Relaxed structures: amorphous SiO2/HfO2 with an oxide layer of 50% Ba and 50% U

Each slab has the added oxide between SiO2 below and HfO2 above. Learned potentials melted, quenched and relaxed it. DFT then relaxed only its middle, for up to 12 steps.

A slab (Ba4Hf24O112Si24U4), relaxed in r2SCAN:
168
Lattice="10.5 0 0 0 10.5 0 0 0 30" pbc="T T F"
O 2.996 5.014 5.037
O 5.366 3.873 5.438
O 5.246 6.572 5.378
Si 4.455 5.193 5.74
O 0.257 4.085 6.001
O 7.318 8.254 5.972
Si 1.819 4.564 6.104
O 7.016 1.911 6.176
O 10.146 8.079 6.326
Si 5.887 7.631 6.462
O 3.101 0.407 6.558
O 2.465 3.141 6.626
Si 5.922 2.995 6.698
O 4.772 8.794 6.715
O 1.563 6.036 6.768
Si 8.675 8.676 6.81
O 8.685 10.321 6.859
O 2.119 8.527 7.144
Si 8.118 1.306 7.21
Si 0.922 7.451 7.207
Si 3.167 1.871 7.306
O 9.255 2.443 7.321
Si 3.418 9.474 7.291
O 4.248 5.209 7.398
O 4.739 2.2 7.454
Si 10.026 3.853 7.455
O 6.521 4.073 7.789
O 6.17 6.789 7.836
O 9.201 5.213 7.855
O 8.483 7.932 8.236
Si 5.619 5.339 8.308
O 7.323 1.287 8.625
O 0.644 3.569 8.609
O 0.328 7.123 8.7
O 2.486 1.594 8.761
Si 9.276 6.598 8.754
O 3.622 9.763 8.894
Si 1.623 2.749 9.619
O 5.385 5.249 9.839
O 9.302 0.415 10.113
Si 7.736 0.831 10.149
O 1.271 10.037 10.14
O 8.908 6.141 10.24
O 2.491 3.914 10.388
Si 2.892 9.701 10.358
O 6.884 9.99 10.62
O 0.789 2.006 10.783
Si 0.204 0.491 10.976
O 7.472 2.083 11.145
O 2.894 8.286 11.094
O 5.598 7.599 11.185
O 3.593 0.309 11.336
Si 5.461 5.968 11.251
Ba 0.5 7.828 11.561
Si 6.697 8.755 11.637
Si 8.245 6.3 11.716
O 8.088 7.915 11.829
Si 3.103 4.104 11.895
O 4.123 5.412 11.941
O 6.876 5.508 11.885
O 3.817 2.728 12.27
O 0.012 10.383 12.42
Si 3.572 1.181 12.721
Si 7.537 2.407 12.761
O 9.325 5.777 12.776
O 8.941 3.197 13.106
O 2.046 4.544 13.053
O 6.209 9.19 13.11
O 7.553 0.921 13.43
O 6.342 3.272 13.353
Ba 3.78 7.784 13.55
O 4.862 0.772 13.644
O 2.292 0.987 13.638
Si 9.109 4.592 13.921
O 0.995 8.323 13.934
Si 6.292 0.09 13.996
O 5.316 5.816 14.402
U 0.869 9.992 14.836
O 10.417 4.683 14.873
O 7.957 4.939 14.955
U 1.922 4.235 15.183
O 3.686 3.427 15.34
U 5.846 4.273 15.277
O 2.887 9.317 15.346
O 9.32 9.61 15.339
O 2.604 6.229 15.644
O 6.353 10.313 15.553
O 0.99 0.983 15.95
O 6.149 2.702 16.179
Ba 3.936 0.861 16.479
O 8.672 1.393 16.705
Hf 2.728 7.87 16.851
O 1.479 3.917 16.952
O 0.944 8.78 17.029
U 8.159 10.189 16.958
O 6.096 5.297 17.142
Ba 9.138 5.293 17.358
O 4.421 8.748 17.419
O 7.373 8.558 17.52
O 2.246 7.346 18.729
O 6.977 0.232 18.843
O 9.83 7.256 18.933
O 9.662 10.431 18.932
O 1.76 0.058 18.986
O 9.855 3.288 18.958
O 4.476 3.416 19.028
Hf 5.63 8.917 19.019
O 4.517 0.282 19.065
Hf 5.764 5.1 19.073
O 7.059 3.408 19.166
Hf 0.718 8.723 19.16
Hf 0.402 1.623 19.291
O 4.941 6.966 19.261
Hf 5.87 1.838 19.613
O 7.556 5.676 19.77
O 2.024 2.061 20.404
O 7.354 8.632 20.36
Hf 8.615 3.54 20.513
O 2.216 5.316 20.496
Hf 3.279 7.018 20.513
Hf 3.142 0.055 20.554
Hf 3.233 3.68 20.649
Hf 8.75 7.046 20.569
Hf 8.381 10.386 20.58
O 2.075 8.749 20.771
O 7.354 1.671 20.946
O 4.594 8.946 20.893
O 9.872 1.675 20.986
O 9.879 8.867 21.03
O 4.538 1.78 21.127
O 4.744 5.16 21.053
O 9.676 5.219 21.109
O 3.433 0.034 22.702
O 8.684 0.034 22.691
O 3.435 3.512 22.7
O 8.685 3.511 22.692
O 3.447 7.022 22.697
O 8.698 7.022 22.687
O 0.715 0.024 22.898
O 5.962 0.024 22.897
O 0.715 3.518 22.898
O 5.963 3.518 22.896
O 0.725 7.021 22.888
O 5.973 7.022 22.885
Hf 4.846 1.771 23.188
Hf 10.098 1.77 23.181
Hf 4.858 5.27 23.179
Hf 10.111 5.269 23.174
Hf 4.858 8.772 23.181
Hf 10.111 8.771 23.173
Hf 2.188 0.022 24.288
Hf 7.441 0.023 24.28
Hf 2.19 3.517 24.287
Hf 7.441 3.517 24.28
Hf 2.196 7.02 24.281
Hf 7.448 7.02 24.273
O 8.743 5.269 24.643
O 8.743 8.774 24.642
O 1.04 1.77 24.711
O 3.484 1.773 24.669
O 6.293 1.772 24.709
O 8.735 1.772 24.66
O 1.051 5.274 24.705
O 3.492 5.27 24.651
O 6.303 5.275 24.701
O 1.05 8.768 24.704
O 3.492 8.773 24.653
O 6.304 8.769 24.703

A slab (Ba4Hf24O112Si24U4), relaxed in r2SCAN:
168
Lattice="10.5 0 0 0 10.5 0 0 0 30" pbc="T T F"
O 10.183 8.895 5.093
O 0.717 1.18 5.316
O 10.373 3.712 5.442
O 9.416 6.224 5.364
O 7.665 4.291 5.713
O 4.187 0.811 5.811
Si 0.645 10.102 5.788
O 5.076 3.48 5.856
Si 9.2 7.764 5.859
O 7.568 8.087 5.912
O 2.205 9.547 5.944
O 2.51 2.918 5.992
Si 9.216 4.729 6.017
Si 0.905 2.618 6.118
O 4.89 8.663 6.266
Si 3.995 2.358 6.385
O 5.842 6.102 6.423
Si 6.223 4.49 6.461
Si 3.746 9.859 6.484
Si 6.169 7.696 6.721
O 10.27 10.38 7.121
O 9.73 7.758 7.393
O 9.373 4.705 7.648
O 0.59 2.769 7.738
O 4.166 2.169 8.005
O 6.368 3.982 7.989
Si 9.988 9.17 8.135
O 3.679 10.112 8.104
O 6.127 0.39 8.286
O 6.428 7.874 8.345
Si 10.389 3.931 8.66
Si 4.596 0.791 8.767
O 0.977 9.071 8.755
O 8.571 9.499 8.812
Si 7.492 0.18 9.125
O 8.246 1.608 9.095
O 1.096 4.897 9.213
Si 5.937 4.241 9.541
O 5.937 5.816 9.803
Si 6.234 7.383 9.895
O 9.735 3.427 10.039
O 4.622 3.554 10.21
O 2.173 7.125 10.16
Si 1.445 8.568 10.231
O 4.563 0.966 10.338
Si 8.347 2.666 10.306
O 7.158 3.705 10.425
Si 1.662 5.61 10.574
O 7.014 10.41 10.637
O 5.004 7.902 10.85
O 7.513 7.908 10.816
O 2.265 9.799 10.883
O 2.358 1.979 11.025
Si 3.993 2.299 11.095
O 0.149 8.364 11.216
O 0.095 0.862 11.492
O 2.659 4.836 11.539
O 0.316 5.799 11.554
Si 1.715 0.599 11.692
Si 7.401 9.289 11.716
O 8.313 1.991 11.76
Si 0.04 7.189 12.343
Si 9.282 0.913 12.446
Si 5.257 7.848 12.483
O 4.385 2.302 12.632
O 8.654 9.912 12.559
O 6.16 9.199 12.789
O 6.124 6.624 13.044
O 9.105 7.209 13.042
Ba 1.074 3.449 13.088
O 3.814 7.991 13.205
O 1.914 0.533 13.262
Ba 4.622 4.642 13.435
O 1.215 7.416 13.475
O 9.49 1.534 13.917
O 9.453 4.585 14.082
O 6.995 4.392 14.346
Si 2.625 7.647 14.293
Ba 4.072 0.339 14.562
U 8.054 6.083 14.552
O 3.067 6.254 15.049
Hf 8.459 3.004 15.093
Ba 0.053 9.747 15.233
O 2.484 8.846 15.307
O 2.09 2.54 15.46
O 6.838 2.028 15.689
O 9.243 7.328 15.709
O 6.782 6.994 15.905
O 9.857 2.326 16.366
O 4.645 4.051 16.465
O 8.495 4.678 16.509
Hf 3.447 5.545 16.894
O 1.366 0.413 17.141
Hf 5.661 2.513 17.206
U 1.183 2.574 17.168
O 1.845 4.59 17.199
O 4.801 0.647 17.347
Hf 8.062 7.686 17.332
O 8.801 9.524 17.458
O 7.142 3.326 18.364
Hf 8.675 4.708 18.474
O 9.571 6.702 18.538
O 6.458 8.66 18.502
O 3.673 6.594 18.555
O 10.396 3.737 18.731
O 7.104 6.191 18.715
O 2.477 1.983 18.762
O 10.334 1.245 19.026
Hf 5.211 10.185 19.049
Hf 1.65 0.035 19.092
O 6.966 0.81 19.078
O 4.837 2.755 19.101
O 3.237 9.307 19.313
Hf 8.843 10.389 19.274
O 0.226 9.211 19.62
Hf 3.434 7.449 20.293
Hf 10.198 7.416 20.346
U 6.617 2.578 20.398
U 6.745 7.382 20.362
O 8.39 8.726 20.407
Hf 10.393 2.648 20.526
O 8.492 3.656 20.475
Hf 3.284 2.6 20.574
O 1.576 6.773 20.739
O 5.225 8.697 20.694
O 4.969 0.92 20.838
O 1.637 3.641 20.838
O 1.713 0.998 20.945
O 5.069 6.227 20.899
O 8.661 1.102 20.991
O 8.558 6.261 20.972
O 5.191 3.578 21.27
O 3.343 2.148 22.602
O 6.842 2.146 22.602
O 10.349 2.15 22.604
O 3.341 7.398 22.6
O 6.846 7.394 22.598
O 10.353 7.4 22.601
O 3.339 4.87 22.799
O 6.842 4.868 22.795
O 10.343 4.871 22.795
O 3.344 10.121 22.802
O 6.843 10.118 22.796
O 10.345 10.121 22.8
Hf 1.594 0.736 23.088
Hf 5.092 0.734 23.087
Hf 8.592 0.733 23.087
Hf 1.592 5.987 23.084
Hf 5.09 5.982 23.081
Hf 8.591 5.983 23.083
Hf 3.339 3.398 24.187
Hf 6.84 3.396 24.187
Hf 10.342 3.4 24.187
Hf 3.343 8.646 24.187
Hf 6.843 8.644 24.185
Hf 10.346 8.649 24.189
O 1.593 2.106 24.56
O 5.091 2.101 24.56
O 8.588 2.101 24.558
O 1.589 4.548 24.614
O 5.091 4.542 24.608
O 8.591 4.544 24.61
O 5.094 7.349 24.554
O 1.593 7.354 24.561
O 8.593 7.351 24.554
O 1.595 9.796 24.617
O 5.095 9.791 24.612
O 8.591 9.793 24.613

A slab (Ba4Hf24O112Si24U4), relaxed in r2SCAN:
168
Lattice="10.5 0 0 0 10.5 0 0 0 30" pbc="T T F"
O 1.71 0.561 5.141
O 2.025 3.406 5.269
O 2.77 6.049 5.531
O 9.518 6.581 5.521
O 8.828 3.955 5.58
O 4.935 7.755 5.644
O 2.35 8.626 5.649
O 10.242 9.147 5.615
Si 1.447 2 5.862
O 10.325 1.927 5.985
Si 1.227 9.735 5.985
O 7.623 1.511 6.09
Si 3.375 7.465 6.1
Si 2.111 4.739 6.245
O 7.717 8.217 6.196
Si 9.323 7.994 6.303
Si 8.882 2.516 6.357
Si 9.522 5.212 6.364
Si 6.15 8.318 6.616
O 0.576 4.932 6.743
O 5.924 9.937 6.708
Si 6.875 0.625 7.256
O 2.175 1.933 7.32
O 3.033 4.495 7.541
O 1.116 10.161 7.574
O 8.635 5.38 7.731
O 3.365 7.484 7.725
O 9.944 7.774 7.81
O 8.842 2.826 7.955
O 5.944 7.46 7.996
O 8.086 10.448 8.101
O 5.98 1.523 8.248
Si 1.67 0.915 8.472
Si 8.258 4.146 8.707
Si 4.543 7.228 8.814
O 6.67 3.954 8.93
O 4.181 3.219 9.149
Si 3.26 4.515 9.106
O 3.09 0.519 9.264
Si 5.688 2.713 9.255
Si 10.263 7.957 9.408
O 4.152 5.81 9.521
O 0.811 1.73 9.559
Si 8.399 10.299 9.739
O 9.796 9.463 9.798
O 4.542 8.36 9.942
O 1.936 4.154 9.979
O 1.291 7.782 9.986
O 8.764 4.383 10.202
O 9.537 6.813 10.291
Si 3.89 1.132 10.546
O 8.463 1.219 10.505
O 7.315 9.272 10.452
O 5.377 1.892 10.636
Si 1.444 2.759 10.683
Si 8.64 5.752 11.133
O 7.219 6.614 11.174
O 2.79 2.065 11.321
Si 4.348 8.862 11.454
Si 1.556 7.685 11.612
O 4.317 10.467 11.567
Si 7.14 8.182 11.653
O 0.351 2.879 11.842
O 2.893 8.503 11.979
O 1.884 6.206 12.172
O 5.642 8.372 12.306
U 8.934 2.292 12.413
O 0.353 8.45 12.366
O 8.94 5.092 12.541
O 7.138 2.325 12.733
O 8.26 8.401 12.803
O 9.528 0.253 12.954
Si 9.663 9.169 13.226
Ba 4.408 2.257 13.591
Si 2.554 5.821 13.66
O 3.08 4.344 13.828
O 3.763 6.901 14.024
O 9.226 2.785 14.341
O 1.258 6.214 14.655
O 9.928 8.738 14.767
Ba 8.716 5.781 14.916
O 5.471 10.377 15.025
O 2.662 9.296 15.089
U 4.515 8.4 15.372
O 5.97 2.652 15.587
O 6.154 7.507 15.71
U 1.186 7.923 15.878
O 0.609 1.64 16.205
Hf 9.232 2.232 16.394
O 7.884 0.795 16.51
O 3.735 1.593 16.46
O 3.065 7.286 16.56
U 5.804 1.132 16.732
O 8.366 4.012 16.75
O 10.296 7.06 16.814
Hf 2.06 0.865 17.212
O 4.715 9.441 17.233
O 1.06 9.429 17.321
Ba 4.207 4.335 17.459
Ba 7.927 8.864 17.657
O 6.244 2.659 18.286
O 2.079 2.362 18.514
O 9.63 2.636 18.507
O 6.344 5.441 18.644
Hf 7.84 4.073 18.724
O 6.032 0.269 18.794
O 2.221 5.108 18.793
O 9.683 0.111 18.873
O 9.616 5.157 18.97
O 2.635 10.364 19.02
Hf 0.714 3.829 19.241
Hf 4.626 9.291 19.289
Hf 0.577 9.273 19.361
O 9.373 8.105 19.488
O 3.928 7.456 19.596
O 6.319 8.245 19.685
O 4.286 2.46 20.287
Hf 5.971 6.433 20.349
O 1.14 7.601 20.344
Hf 2.627 1.415 20.439
Hf 9.426 1.355 20.395
Hf 6.119 1.574 20.366
O 7.812 2.778 20.351
Hf 2.606 6.228 20.411
Hf 9.719 6.484 20.468
O 0.79 2.509 20.705
O 7.816 5.621 20.84
O 7.779 0.277 20.949
O 0.798 5.137 20.935
O 0.771 10.494 20.931
O 4.382 10.471 20.92
O 4.363 5.308 20.955
O 2.569 1.249 22.568
O 6.069 1.256 22.574
O 9.563 1.252 22.562
O 2.578 6.497 22.564
O 6.084 6.504 22.567
O 9.568 6.498 22.559
O 2.574 3.97 22.764
O 6.073 3.976 22.77
O 9.573 3.97 22.76
O 2.576 9.222 22.756
O 6.074 9.226 22.763
O 9.571 9.225 22.753
Hf 0.823 5.083 23.046
Hf 7.826 5.091 23.049
Hf 0.822 10.337 23.041
Hf 7.822 10.344 23.048
Hf 4.324 5.088 23.053
Hf 4.324 10.34 23.054
Hf 2.575 7.751 24.146
Hf 9.574 7.752 24.142
Hf 2.57 2.499 24.156
Hf 6.071 2.506 24.16
Hf 9.569 2.5 24.152
Hf 6.079 7.753 24.152
O 0.814 1.203 24.517
O 4.317 1.206 24.53
O 7.822 1.21 24.526
O 0.824 6.455 24.512
O 4.329 6.456 24.523
O 7.834 6.46 24.524
O 0.821 3.646 24.58
O 4.318 3.649 24.584
O 7.823 3.654 24.581
O 0.825 8.897 24.567
O 4.324 8.897 24.576
O 7.827 8.903 24.574

A slab (Ba4Hf24O112Si24U4), relaxed in r2SCAN:
168
Lattice="10.5 0 0 0 10.5 0 0 0 30" pbc="T T F"
O 8.546 9.016 5.066
O 9.991 1.163 5.263
O 8.214 6.169 5.296
O 1.482 3.083 5.692
O 9.409 3.753 5.709
Si 7.879 7.685 5.83
Si 9.007 10.452 5.818
O 6.736 4.058 5.892
O 7.59 0.715 6.035
O 2.165 5.665 5.975
O 6.249 7.796 5.985
Si 10.462 2.546 6.053
Si 8.198 4.75 6.139
O 4.088 3.887 6.312
O 3.49 7.952 6.279
Si 2.477 4.132 6.46
O 5.176 10.099 6.501
Si 4.969 8.501 6.723
Si 5.566 3.624 6.941
Si 2.273 7.023 6.873
O 0.841 7.789 6.923
Si 6.334 0.602 7.053
O 9.816 9.944 7.143
O 5.664 2.043 7.253
O 8.616 7.689 7.268
O 10.492 2.224 7.635
Si 10.016 8.405 7.644
O 8.33 4.993 7.756
O 2.137 4.033 8.045
O 5.89 4.426 8.339
O 4.992 8.235 8.312
O 6.987 0.029 8.418
O 2.608 6.528 8.398
Si 7.31 4.896 9.02
O 8.538 1.826 9.229
Si 10.149 1.936 9.159
Si 1.984 5.215 9.173
O 10.331 8.453 9.211
O 0.348 5.478 9.458
O 0.54 0.705 9.692
Si 7.268 0.983 9.742
O 6.646 6.143 9.779
Si 4.98 8.613 9.883
O 5.926 1.879 10.057
O 0.081 3.063 10.222
O 8.347 4.384 10.177
O 4.713 10.16 10.193
O 3.065 1.572 10.255
Si 9.971 4.533 10.469
O 2.737 4.908 10.517
O 6.468 8.469 10.535
Si 1.782 0.677 10.724
O 3.872 7.714 10.721
Si 10.162 8.111 10.748
O 2.177 9.619 10.75
Si 4.591 1.172 10.762
Si 7.223 7.111 10.924
O 8.84 7.168 10.856
O 7.726 0.338 11.155
O 1.046 7.469 11.434
Si 2.567 8.291 11.572
O 9.853 9.384 11.684
Ba 4.458 4.728 12.022
O 10.201 4.93 12.012
O 1.401 1.034 12.264
O 4.652 1.473 12.323
O 6.634 6.581 12.334
Si 8.624 10.217 12.342
O 2.932 8.411 13.104
O 9.406 0.838 13.244
O 7.684 9.218 13.218
U 0.342 6.228 13.55
Si 0.495 1.02 13.605
O 2.104 5.641 13.625
O 9.083 6.941 13.56
Ba 3.92 0.074 14.214
U 6.972 7.523 14.274
O 0.927 2.329 14.412
O 0.984 10.251 14.541
O 5.968 5.925 14.812
O 5.404 8.48 14.89
O 10.107 4.876 15.001
O 7.217 0.402 15.239
O 0.787 7.678 15.208
Si 0.73 9.207 15.776
Ba 3.344 6.878 15.895
O 8.133 6.987 16.025
O 9.2 2.478 16.224
U 0.629 3.496 16.213
O 2.301 4.457 16.198
Ba 7.598 4.435 16.359
O 9.78 9.529 16.488
U 8.065 0.758 16.808
O 1.918 9.278 16.886
O 6.527 2.108 17.218
O 1.099 1.936 17.428
Hf 8.876 7.879 17.595
O 7.439 9.333 17.694
O 10.495 4.776 17.782
O 0.113 7.631 18.59
O 8.316 1.11 18.776
O 7.702 7.083 18.947
O 2.585 7.222 18.915
O 5.165 4.007 19.02
O 7.719 4.001 19.037
Hf 1.584 9.076 18.97
O 2.77 0.348 19.083
O 5.226 7.295 19.11
O 5.648 0.303 19.247
O 2.173 3.816 19.241
Hf 1.117 5.686 19.233
Hf 6.391 2.289 19.291
Hf 1.359 1.864 19.412
Hf 6.444 8.928 19.499
Hf 6.372 5.603 19.635
O 0.194 10.427 19.641
O 10.201 2.346 20.465
O 10.27 5.387 20.538
Hf 3.718 3.901 20.61
Hf 3.77 7.314 20.642
Hf 4.031 0.355 20.665
Hf 9.058 0.556 20.662
O 4.937 2.198 20.748
Hf 8.958 4 20.683
O 7.831 9.434 20.833
O 2.394 8.999 20.923
O 4.976 9.036 20.945
O 7.656 2.113 21.041
O 4.891 5.594 21
O 2.4 5.668 21.028
O 2.493 2.033 21.109
O 7.544 5.417 21.18
O 3.587 0.36 22.745
O 3.586 3.864 22.746
O 3.588 7.363 22.745
O 8.839 0.362 22.753
O 8.836 3.865 22.753
O 8.838 7.361 22.752
O 1.059 0.367 22.944
O 6.311 0.369 22.944
O 1.058 3.867 22.942
O 6.31 3.868 22.945
O 1.06 7.366 22.943
O 6.312 7.368 22.946
Hf 2.173 2.118 23.229
Hf 7.425 2.118 23.236
Hf 2.174 5.617 23.23
Hf 7.426 5.618 23.238
Hf 2.175 9.117 23.23
Hf 7.427 9.118 23.237
Hf 4.838 0.366 24.33
Hf 10.091 0.366 24.337
Hf 4.838 3.867 24.33
Hf 10.091 3.866 24.335
Hf 4.838 7.367 24.331
Hf 10.091 7.366 24.335
O 3.544 2.115 24.7
O 8.795 2.118 24.709
O 3.546 5.618 24.701
O 8.796 5.618 24.712
O 3.545 9.115 24.703
O 8.797 9.114 24.71
O 0.737 2.118 24.757
O 5.985 2.117 24.758
O 0.738 5.616 24.756
O 5.985 5.616 24.758
O 0.737 9.118 24.756
O 5.985 9.119 24.757

A slab (Ba4Hf24O112Si24U4), relaxed in r2SCAN:
168
Lattice="10.5 0 0 0 10.5 0 0 0 30" pbc="T T F"
O 1.194 2.421 5.078
O 9.444 0.815 5.437
O 3.773 2.955 5.503
O 1.853 4.984 5.46
O 1.628 7.661 5.555
O 5.391 8.342 5.712
O 7.312 9.922 5.736
Si 2.246 3.444 5.795
O 3.962 6.274 5.782
O 5.031 0.62 5.852
Si 0.433 1.247 5.899
O 1.341 10.381 5.856
O 9.752 8.802 6.026
Si 2.404 6.354 6.15
O 6.418 5.698 6.283
Si 0.856 8.887 6.294
Si 5.823 9.786 6.325
Si 8.786 10.09 6.289
Si 4.861 2.137 6.41
O 6.269 3.005 6.422
Si 5.295 6.881 6.425
Si 6.443 4.4 7.275
O 0.125 1.775 7.403
O 2.088 3.343 7.394
O 2.34 6.485 7.779
O 1.108 8.76 7.891
O 8.699 10.322 7.904
O 4.353 1.982 7.961
O 5.27 7.155 8.027
O 5.719 9.681 7.954
O 5.158 4.375 8.27
O 7.704 4.504 8.306
Si 0.986 2.712 8.383
Si 1.553 7.498 8.793
O 7.518 7.711 8.791
O 10.478 6.902 8.908
Si 5.941 8.342 8.883
O 0.121 3.906 9.03
Si 4.809 3.035 9.149
Si 8.96 4.272 9.381
Si 8.962 7.263 9.445
O 1.789 1.93 9.528
Si 8.988 10.194 9.519
O 10.39 0.341 9.901
O 6.049 2.41 9.968
O 7.778 0.474 10.22
O 8.818 5.758 10.187
O 9.188 8.685 10.232
O 8.543 3.056 10.334
O 3.763 3.576 10.263
O 2.115 7.796 10.252
O 5.323 8.414 10.332
Si 1.164 0.958 10.649
Si 7.384 1.969 10.81
O 2.283 10.326 10.99
O 4.167 6.062 11.132
Si 3.702 4.548 11.551
Si 4.804 7.483 11.558
Si 2.231 8.817 11.559
O 0.698 1.751 11.959
O 2.219 4.51 12.203
O 3.668 8.415 12.26
O 7.32 1.882 12.38
Ba 10.437 6.356 12.514
O 6.097 7.258 12.47
O 4.787 4.039 12.666
O 1.123 8.61 12.671
U 1.366 2.934 13.6
O 10.274 3.921 13.594
O 2.829 1.844 13.679
O 8.273 6.549 13.898
Si 6.732 6.917 13.915
Si 5.146 4.153 14.221
Ba 8.154 0.775 14.388
O 5.946 5.56 14.489
O 0.436 1.382 14.827
O 6.078 2.921 14.846
O 2.019 6.06 14.808
O 6.399 8.219 14.864
Ba 2.121 9.842 14.866
O 3.853 3.985 15.219
Ba 8.326 4.548 15.697
O 9.968 9.163 15.774
O 1.02 3.745 16.001
O 4.315 0.75 16.091
O 10.224 6.228 16.308
O 8.927 2.167 16.59
U 4.827 2.458 16.637
U 1.8 5.612 16.574
Hf 0.314 2.018 16.757
Hf 6.156 8.558 16.793
O 4.867 6.917 16.935
O 1.642 7.637 16.992
O 5.758 4.281 17.123
O 6.89 10.405 17.063
O 1.489 0.437 17.222
U 10.033 8.052 17.27
O 7.747 7.61 17.37
O 3.122 2.933 17.584
Si 5.133 5.616 17.823
O 1.167 5.134 18.485
O 5.64 1.867 18.739
O 3.815 5.204 18.678
O 0.644 2.307 18.948
O 9.653 6.847 18.853
O 0.423 9.232 18.897
O 6.206 5.901 19.028
O 5.917 8.822 18.977
Hf 7 0.309 19.057
Hf 1.782 0.323 19.185
Hf 2.357 3.657 19.433
O 3.304 9.696 19.546
Hf 7.544 7.412 19.567
O 8.361 9.269 19.628
O 8.451 1.39 19.803
O 3.052 1.787 19.989
O 9.037 4.178 20.296
Hf 9.874 2.43 20.572
Hf 10.279 5.691 20.563
Hf 4.646 8.841 20.628
Hf 4.942 2.26 20.652
Hf 4.867 5.587 20.675
O 3.697 7.159 20.723
Hf 10.095 8.889 20.701
O 5.896 0.349 20.947
O 3.664 3.975 20.897
O 0.616 0.309 20.991
O 0.995 3.963 21.045
O 6.133 3.834 21.114
O 8.844 7.152 21.081
O 0.899 7.394 21.103
O 6.214 7.352 21.136
O 4.969 2.115 22.745
O 10.219 2.116 22.743
O 4.968 5.617 22.743
O 10.218 5.618 22.742
O 4.968 9.115 22.742
O 10.218 9.118 22.741
O 2.247 2.109 22.939
O 7.496 2.11 22.94
O 2.247 5.607 22.939
O 7.497 5.608 22.941
O 2.246 9.109 22.939
O 7.496 9.109 22.938
Hf 1.133 0.359 23.228
Hf 6.383 0.358 23.227
Hf 1.134 3.859 23.227
Hf 6.384 3.86 23.228
Hf 1.134 7.359 23.225
Hf 6.384 7.359 23.227
Hf 3.719 2.108 24.329
Hf 8.97 2.109 24.329
Hf 3.719 5.608 24.328
Hf 8.97 5.609 24.327
Hf 3.72 9.107 24.327
Hf 8.97 9.109 24.328
O 5.015 0.36 24.699
O 10.265 0.364 24.701
O 5.014 3.863 24.7
O 10.265 3.864 24.697
O 5.015 7.363 24.7
O 10.265 7.364 24.698
O 2.574 0.358 24.753
O 7.824 0.359 24.752
O 2.574 3.857 24.753
O 7.824 3.859 24.756
O 2.574 7.357 24.751
O 7.825 7.359 24.753
